Relaxed structures: Fm-3m BaSe(100) on Pmc21 AlGaN2(100) [wurtzite (11-20)]

5 cells of BaSe(100) on 4 of AlGaN2(100), with [031] along [001]; the film is strained by +4.0% and −2.6% in the plane and +0.0% along its normal. The learned potential PET-MAD placed the film on the substrate, for up to three pairs of terminations. DFT then relaxed up to 6 Å on each side of the interface, with the rest of the substrate held and the rest of the film rigid, and the same atoms of each slab alone.

The interface (48 Al, 30 Ba, 48 Ga, 96 N and 30 Se atoms), relaxed in r2SCAN+rVV10:
252
Lattice="10.1755 0 0 0 10.8702 0 0 0 50.4" pbc="T T F"
N 3.234 1.844 7.006
N 8.322 1.844 7.006
N 0.689 3.591 7.006
N 5.777 3.591 7.006
N 3.234 7.279 7.006
N 8.322 7.279 7.006
N 0.689 9.027 7.006
N 5.777 9.027 7.006
Al 4.994 1.993 7.217
Al 10.082 1.993 7.217
Al 2.449 3.441 7.221
Al 7.537 3.441 7.221
Al 4.994 7.428 7.217
Al 10.082 7.428 7.217
Al 2.449 8.876 7.221
Al 7.537 8.876 7.221
Ga 2.554 0.9 8.522
Ga 7.641 0.9 8.522
Ga 0.01 4.534 8.523
Ga 5.098 4.534 8.523
Ga 2.554 6.335 8.522
Ga 7.641 6.335 8.522
Ga 0.01 9.969 8.523
Ga 5.098 9.969 8.523
N 0.597 0.937 8.574
N 5.685 0.937 8.574
N 3.14 4.497 8.575
N 8.228 4.497 8.575
N 0.597 6.372 8.574
N 5.685 6.372 8.574
N 3.14 9.932 8.575
N 8.228 9.932 8.575
N 3.195 1.842 10.14
N 8.282 1.842 10.14
N 0.65 3.593 10.14
N 5.737 3.593 10.14
N 3.195 7.277 10.14
N 8.282 7.277 10.14
N 0.65 9.028 10.14
N 5.737 9.028 10.14
Al 0.003 1.819 10.164
Al 5.09 1.819 10.164
Al 2.546 3.615 10.165
Al 7.633 3.615 10.165
Al 0.003 7.254 10.164
Al 5.09 7.254 10.164
Al 2.546 9.05 10.165
Al 7.633 9.05 10.165
N 0.588 0.94 11.717
Ga 2.547 0.913 11.714
N 5.676 0.94 11.717
Ga 7.635 0.913 11.714
Ga 0.004 4.521 11.714
N 3.132 4.494 11.718
Ga 5.091 4.521 11.714
N 8.22 4.494 11.718
Ga 2.547 6.348 11.714
Ga 7.635 6.348 11.714
N 0.588 6.375 11.717
N 5.676 6.375 11.717
N 3.132 9.929 11.718
N 8.22 9.929 11.718
Ga 0.004 9.956 11.714
Ga 5.091 9.956 11.714
Al 0 1.816 13.283
Al 5.088 1.816 13.283
N 3.199 1.854 13.283
N 8.287 1.854 13.283
N 0.655 3.581 13.283
Al 2.544 3.619 13.283
N 5.743 3.581 13.283
Al 7.631 3.619 13.283
Al 0 7.251 13.283
N 3.199 7.289 13.283
Al 5.088 7.251 13.283
N 8.287 7.289 13.283
N 0.655 9.017 13.283
N 5.743 9.017 13.283
Al 2.544 9.054 13.283
Al 7.631 9.054 13.283
N 0.58 0.944 14.853
Ga 2.542 0.915 14.853
N 5.668 0.944 14.853
Ga 7.629 0.915 14.853
N 3.124 4.491 14.853
Ga 5.086 4.52 14.853
N 8.212 4.491 14.853
Ga 10.173 4.52 14.853
N 0.58 6.379 14.853
Ga 2.542 6.35 14.853
N 5.668 6.379 14.853
Ga 7.629 6.35 14.853
N 3.124 9.926 14.853
N 8.212 9.926 14.853
Ga 5.086 9.955 14.853
Ga 10.173 9.955 14.853
Al 0 1.816 16.424
Al 5.088 1.816 16.424
N 3.199 1.854 16.424
N 8.287 1.854 16.424
N 0.655 3.581 16.424
Al 2.544 3.619 16.424
N 5.743 3.581 16.424
Al 7.631 3.619 16.424
Al 0 7.251 16.424
N 3.199 7.289 16.424
Al 5.088 7.251 16.424
N 8.287 7.289 16.424
N 0.655 9.017 16.424
N 5.743 9.017 16.424
Al 2.544 9.054 16.424
Al 7.631 9.054 16.424
N 0.58 0.944 17.995
Ga 2.542 0.915 17.995
N 5.668 0.944 17.995
Ga 7.629 0.915 17.995
N 3.124 4.491 17.995
Ga 5.086 4.52 17.995
N 8.212 4.491 17.995
Ga 10.173 4.52 17.995
N 0.58 6.379 17.995
Ga 2.542 6.35 17.995
N 5.668 6.379 17.995
Ga 7.629 6.35 17.995
N 3.124 9.926 17.995
N 8.212 9.926 17.995
Ga 5.086 9.955 17.995
Ga 10.173 9.955 17.995
N 3.212 1.853 19.537
N 0.651 3.568 19.544
Al 2.539 3.609 19.534
N 5.747 3.588 19.547
Al 5.106 1.813 19.567
N 8.28 1.846 19.578
Al 10.166 1.797 19.571
Al 7.636 3.621 19.568
N 3.201 7.291 19.552
Al 5.099 7.277 19.569
N 8.271 7.285 19.592
Al 10.16 7.258 19.577
N 0.649 9.02 19.581
N 5.742 9.043 19.59
Al 2.541 9.052 19.565
Al 7.636 9.064 19.598
N 0.596 0.915 21.122
Ga 2.552 0.881 21.055
N 5.699 0.952 21.127
N 3.118 4.506 21.064
N 8.21 4.513 21.124
Ga 10.157 4.524 21.072
Ga 5.077 4.57 21.058
Ga 2.521 6.358 21.092
N 3.134 9.904 21.129
Ga 7.652 0.902 21.174
N 0.555 6.388 21.159
N 5.66 6.431 21.153
Ga 7.623 6.382 21.209
Ga 0.001 9.928 21.192
N 8.22 9.909 21.185
Ga 5.104 9.972 21.196
N 3.27 1.859 22.598
N 0.666 3.524 22.627
Al 2.546 3.569 22.619
N 5.761 3.62 22.624
Al 0.017 1.762 22.735
Al 5.161 1.852 22.706
N 8.326 1.878 22.73
Al 7.63 3.624 22.712
N 3.186 7.287 22.701
Al 2.553 9.038 22.745
Al 5.09 7.347 22.753
Al 10.123 7.261 22.795
N 0.662 8.991 22.789
N 5.758 9.104 22.838
N 8.238 7.299 22.853
Al 7.652 9.104 22.85
Ga 2.491 0.718 23.862
Ga 9.975 4.575 23.915
Ga 4.931 4.754 23.875
Ga 2.357 6.107 23.947
N 3.152 4.465 24.081
N 0.709 0.896 24.231
N 8.175 4.513 24.24
N 3.232 9.952 24.203
Ga 7.708 0.955 24.336
N 5.806 1.138 24.277
N 0.555 6.246 24.262
N 5.569 6.418 24.275
N 8.296 10.011 24.343
Ga 7.457 6.272 24.403
Ga 0.032 9.964 24.39
Ga 5.071 10.263 24.35
Se 0.842 8.824 26.643
Se 8.76 1.914 26.704
Ba 5.798 2.902 26.7
Ba 4.043 7.419 26.711
Ba 1.737 1.089 26.986
Ba 10.145 5.513 27.001
Se 7.198 6.511 26.978
Ba 7.957 9.622 27.038
Se 4.9 10.487 27.041
Se 2.861 4.22 27.237
Se 3.904 7.511 30.142
Se 1.825 0.964 30.234
Ba 8.95 2.079 30.184
Se 5.94 3.118 30.15
Se 10.003 5.367 30.245
Ba 6.941 6.39 30.236
Ba 0.868 8.624 30.205
Ba 4.911 10.741 30.25
Ba 2.91 4.263 30.315
Se 7.99 9.681 30.299
Ba 1.863 0.981 33.526
Se 8.986 2.068 33.526
Ba 5.933 3.155 33.526
Se 2.88 4.242 33.526
Ba 10.003 5.329 33.526
Se 6.95 6.416 33.526
Ba 3.898 7.503 33.526
Se 0.845 8.59 33.526
Ba 7.968 9.677 33.526
Se 4.915 10.764 33.526
Se 1.863 0.981 36.832
Ba 8.986 2.068 36.832
Se 5.933 3.155 36.832
Ba 2.88 4.242 36.832
Se 10.003 5.329 36.832
Ba 6.95 6.416 36.832
Se 3.898 7.503 36.832
Ba 0.845 8.59 36.832
Se 7.968 9.677 36.832
Ba 4.915 10.764 36.832
Ba 1.866 0.984 40.144
Se 8.987 2.064 40.139
Ba 5.936 3.158 40.144
Se 2.882 4.238 40.139
Ba 10.007 5.332 40.144
Se 6.952 6.412 40.139
Ba 3.901 7.506 40.144
Se 0.847 8.586 40.139
Ba 7.972 9.68 40.144
Se 4.917 10.76 40.139
Se 1.866 0.975 43.391
Ba 8.988 2.062 43.365
Se 5.936 3.149 43.391
Ba 2.883 4.236 43.365
Se 10.006 5.323 43.391
Ba 6.953 6.41 43.365
Se 3.901 7.497 43.391
Ba 0.848 8.584 43.365
Se 7.971 9.671 43.391
Ba 4.918 10.758 43.365

The strained slab of Fm-3m BaSe(100) alone (30 Ba and 30 Se atoms), relaxed in r2SCAN+rVV10:
60
Lattice="10.1755 0 0 0 10.8702 0 0 0 30.24" pbc="T T F"
Ba 1.887 1.044 6.934
Se 9.01 2.132 6.908
Ba 5.957 3.218 6.934
Se 2.905 4.306 6.908
Ba 10.027 5.392 6.934
Se 6.975 6.48 6.908
Ba 3.922 7.566 6.934
Se 0.87 8.654 6.908
Ba 7.992 9.74 6.934
Se 4.94 10.828 6.908
Se 1.885 1.048 10.16
Ba 9.008 2.135 10.154
Se 5.955 3.222 10.16
Ba 2.903 4.31 10.154
Se 10.025 5.396 10.16
Ba 6.973 6.484 10.154
Se 3.92 7.57 10.16
Ba 0.868 8.658 10.154
Se 7.99 9.744 10.16
Ba 4.938 10.832 10.154
Ba 1.885 1.05 13.467
Se 9.007 2.137 13.467
Ba 5.955 3.224 13.467
Se 2.902 4.311 13.467
Ba 10.025 5.398 13.467
Se 6.972 6.485 13.467
Ba 3.92 7.572 13.467
Se 0.867 8.659 13.467
Ba 7.99 9.746 13.467
Se 4.937 10.833 13.467
Se 1.885 1.05 16.772
Ba 9.007 2.137 16.772
Se 5.955 3.224 16.772
Ba 2.902 4.311 16.772
Se 10.025 5.398 16.772
Ba 6.972 6.485 16.772
Se 3.92 7.572 16.772
Ba 0.867 8.659 16.772
Se 7.99 9.746 16.772
Ba 4.937 10.833 16.772
Ba 1.888 1.053 20.085
Se 9.009 2.133 20.079
Ba 5.958 3.227 20.085
Se 2.904 4.307 20.079
Ba 10.028 5.401 20.085
Se 6.974 6.481 20.079
Ba 3.923 7.575 20.085
Se 0.869 8.655 20.079
Ba 7.993 9.749 20.085
Se 4.939 10.829 20.079
Se 1.888 1.044 23.332
Ba 9.01 2.131 23.305
Se 5.958 3.218 23.332
Ba 2.905 4.306 23.305
Se 10.028 5.392 23.332
Ba 6.975 6.48 23.305
Se 3.923 7.566 23.332
Ba 0.869 8.654 23.305
Se 7.993 9.74 23.332
Ba 4.94 10.828 23.305

The interface (48 Al, 30 Ba, 48 Ga, 96 N and 30 Se atoms), relaxed in r2SCAN+rVV10:
252
Lattice="10.1755 0 0 0 10.8702 0 0 0 50.4" pbc="T T F"
N 0.616 0.947 7.037
N 5.703 0.947 7.037
N 3.158 4.485 7.037
N 8.246 4.485 7.037
N 0.616 6.382 7.037
N 5.703 6.382 7.037
N 3.158 9.92 7.037
N 8.246 9.92 7.037
Ga 2.424 0.736 7.217
Ga 7.512 0.736 7.217
Ga 4.968 4.695 7.217
Ga 10.055 4.695 7.217
Ga 2.424 6.171 7.217
Ga 7.512 6.171 7.217
Ga 4.968 10.13 7.217
Ga 10.055 10.13 7.217
Al 0.004 1.836 8.545
Al 5.092 1.836 8.545
Al 2.545 3.597 8.544
Al 7.633 3.597 8.544
Al 0.004 7.271 8.545
Al 5.092 7.271 8.545
Al 2.545 9.032 8.544
Al 7.633 9.032 8.544
N 3.204 1.845 8.57
N 8.291 1.845 8.57
N 0.656 3.588 8.571
N 5.744 3.588 8.571
N 3.204 7.28 8.57
N 8.291 7.28 8.57
N 0.656 9.024 8.571
N 5.744 9.024 8.571
N 0.579 0.953 10.147
N 5.666 0.953 10.147
N 3.122 4.481 10.146
N 8.209 4.481 10.146
N 0.579 6.388 10.147
N 5.666 6.388 10.147
N 3.122 9.916 10.146
N 8.209 9.916 10.146
Ga 2.541 0.906 10.17
Ga 7.628 0.906 10.17
Ga 5.083 4.528 10.171
Ga 10.171 4.528 10.171
Ga 2.541 6.341 10.17
Ga 7.628 6.341 10.17
Ga 5.083 9.963 10.171
Ga 10.171 9.963 10.171
Al 5.086 1.818 11.721
Al 10.174 1.818 11.721
N 3.194 1.85 11.72
N 8.282 1.85 11.72
N 0.649 3.585 11.72
Al 2.541 3.617 11.721
N 5.737 3.585 11.72
Al 7.629 3.617 11.721
N 3.194 7.285 11.72
Al 5.086 7.253 11.721
N 8.282 7.285 11.72
Al 10.174 7.253 11.721
N 0.649 9.02 11.72
N 5.737 9.02 11.72
Al 2.541 9.052 11.721
Al 7.629 9.052 11.721
N 0.58 0.944 13.289
Ga 2.542 0.915 13.289
N 5.668 0.944 13.289
Ga 7.629 0.915 13.289
N 3.124 4.491 13.289
Ga 5.086 4.52 13.289
N 8.212 4.491 13.289
Ga 10.173 4.52 13.289
N 0.58 6.379 13.289
Ga 2.542 6.35 13.289
N 5.668 6.379 13.289
Ga 7.629 6.35 13.289
N 3.124 9.926 13.289
N 8.212 9.926 13.289
Ga 5.086 9.955 13.289
Ga 10.173 9.955 13.289
Al 0 1.816 14.86
Al 5.088 1.816 14.86
N 3.199 1.854 14.86
N 8.287 1.854 14.86
N 0.655 3.581 14.86
Al 2.544 3.619 14.86
N 5.743 3.581 14.86
Al 7.631 3.619 14.86
Al 0 7.251 14.86
N 3.199 7.289 14.86
Al 5.088 7.251 14.86
N 8.287 7.289 14.86
N 0.655 9.017 14.86
N 5.743 9.017 14.86
Al 2.544 9.054 14.86
Al 7.631 9.054 14.86
N 0.58 0.944 16.431
Ga 2.542 0.915 16.431
N 5.668 0.944 16.431
Ga 7.629 0.915 16.431
N 3.124 4.491 16.431
Ga 5.086 4.52 16.431
N 8.212 4.491 16.431
Ga 10.173 4.52 16.431
N 0.58 6.379 16.431
Ga 2.542 6.35 16.431
N 5.668 6.379 16.431
Ga 7.629 6.35 16.431
N 3.124 9.926 16.431
N 8.212 9.926 16.431
Ga 5.086 9.955 16.431
Ga 10.173 9.955 16.431
Al 0 1.816 18.002
Al 5.088 1.816 18.002
N 3.199 1.854 18.002
N 8.287 1.854 18.002
N 0.655 3.581 18.002
Al 2.544 3.619 18.002
N 5.743 3.581 18.002
Al 7.631 3.619 18.002
Al 0 7.251 18.002
N 3.199 7.289 18.002
Al 5.088 7.251 18.002
N 8.287 7.289 18.002
N 0.655 9.017 18.002
N 5.743 9.017 18.002
Al 2.544 9.054 18.002
Al 7.631 9.054 18.002
N 0.593 0.939 19.548
N 5.672 0.918 19.538
Ga 7.626 0.906 19.543
N 8.232 9.934 19.537
Ga 2.548 0.914 19.575
Ga 0.007 4.541 19.574
N 3.114 4.491 19.6
Ga 5.07 4.521 19.581
N 8.218 4.506 19.55
N 0.584 6.395 19.599
Ga 2.546 6.358 19.603
N 5.665 6.372 19.582
Ga 7.627 6.353 19.572
Ga 0.017 9.948 19.578
N 3.126 9.92 19.587
Ga 5.08 9.931 19.582
Al 5.073 1.806 21.064
Al 10.168 1.847 21.066
N 3.187 1.86 21.145
N 8.273 1.863 21.084
Al 7.614 3.631 21.086
N 8.29 7.265 21.142
N 0.672 9.029 21.149
N 5.755 8.988 21.139
Al 7.647 9.03 21.056
N 0.631 3.627 21.166
Al 2.529 3.639 21.205
N 5.714 3.584 21.164
Al 5.087 7.222 21.18
Al 0.015 7.265 21.199
N 3.197 7.259 21.195
Al 2.562 9.034 21.173
N 5.667 0.864 22.605
Ga 7.617 0.864 22.648
N 0.595 0.961 22.631
N 8.277 9.944 22.593
Ga 2.531 0.895 22.738
N 8.193 4.504 22.687
N 3.155 9.926 22.742
Ga 0.067 9.972 22.749
Ga 5.016 4.527 22.804
Ga 10.169 4.62 22.769
N 5.667 6.341 22.772
Ga 7.631 6.337 22.769
N 0.594 6.462 22.847
Ga 5.091 9.886 22.765
N 3.062 4.484 22.857
Ga 2.556 6.383 22.87
Al 7.567 8.85 23.85
Al 4.875 1.904 23.868
Al 10.009 2.058 23.875
Al 7.429 3.361 23.914
N 8.284 1.822 24.136
N 8.351 7.316 24.245
N 3.149 1.82 24.291
N 5.691 3.445 24.279
N 0.532 3.635 24.315
Al 5.11 7.258 24.344
Al 2.61 9.045 24.325
N 5.847 8.97 24.275
N 0.759 9.203 24.349
Al 2.359 3.483 24.387
N 3.262 7.318 24.387
Al 10.145 7.53 24.367
Se 5.943 5.951 26.577
Se 3.673 9.952 26.713
Ba 9.169 4.466 26.773
Ba 0.688 10.85 26.774
Ba 5.031 2.542 27.005
Se 2.135 3.662 27
Se 10.029 7.552 27.021
Ba 6.852 9.009 27.016
Ba 2.914 6.753 27.059
Se 7.934 1.237 27.253
Se 0.848 0.178 30.18
Ba 1.859 3.46 30.243
Se 8.99 4.565 30.155
Ba 5.951 5.681 30.202
Ba 3.867 10.021 30.192
Ba 7.99 1.314 30.331
Se 4.916 2.43 30.252
Se 2.905 6.756 30.314
Ba 9.999 7.797 30.254
Se 6.913 8.882 30.26
Ba 0.844 0.214 33.538
Se 7.967 1.301 33.538
Ba 4.915 2.389 33.538
Se 1.862 3.475 33.538
Ba 8.985 4.562 33.538
Se 5.932 5.65 33.538
Ba 2.879 6.737 33.538
Se 10.002 7.824 33.538
Ba 6.95 8.911 33.538
Se 3.897 9.998 33.538
Se 0.844 0.214 36.844
Ba 7.967 1.301 36.844
Se 4.915 2.389 36.844
Ba 1.862 3.475 36.844
Se 8.985 4.562 36.844
Ba 5.932 5.65 36.844
Se 2.879 6.737 36.844
Ba 10.002 7.824 36.844
Se 6.95 8.911 36.844
Ba 3.897 9.998 36.844
Ba 0.848 0.217 40.156
Se 7.969 1.297 40.151
Ba 4.918 2.391 40.156
Se 1.863 3.471 40.151
Ba 8.988 4.565 40.156
Se 5.934 5.645 40.151
Ba 2.883 6.739 40.156
Se 10.004 7.819 40.151
Ba 6.953 8.913 40.156
Se 3.898 9.993 40.151
Se 0.847 0.209 43.403
Ba 7.97 1.296 43.377
Se 4.918 2.383 43.403
Ba 1.864 3.47 43.377
Se 8.988 4.557 43.403
Ba 5.934 5.644 43.377
Se 2.882 6.731 43.403
Ba 10.005 7.818 43.377
Se 6.953 8.905 43.403
Ba 3.899 9.992 43.377
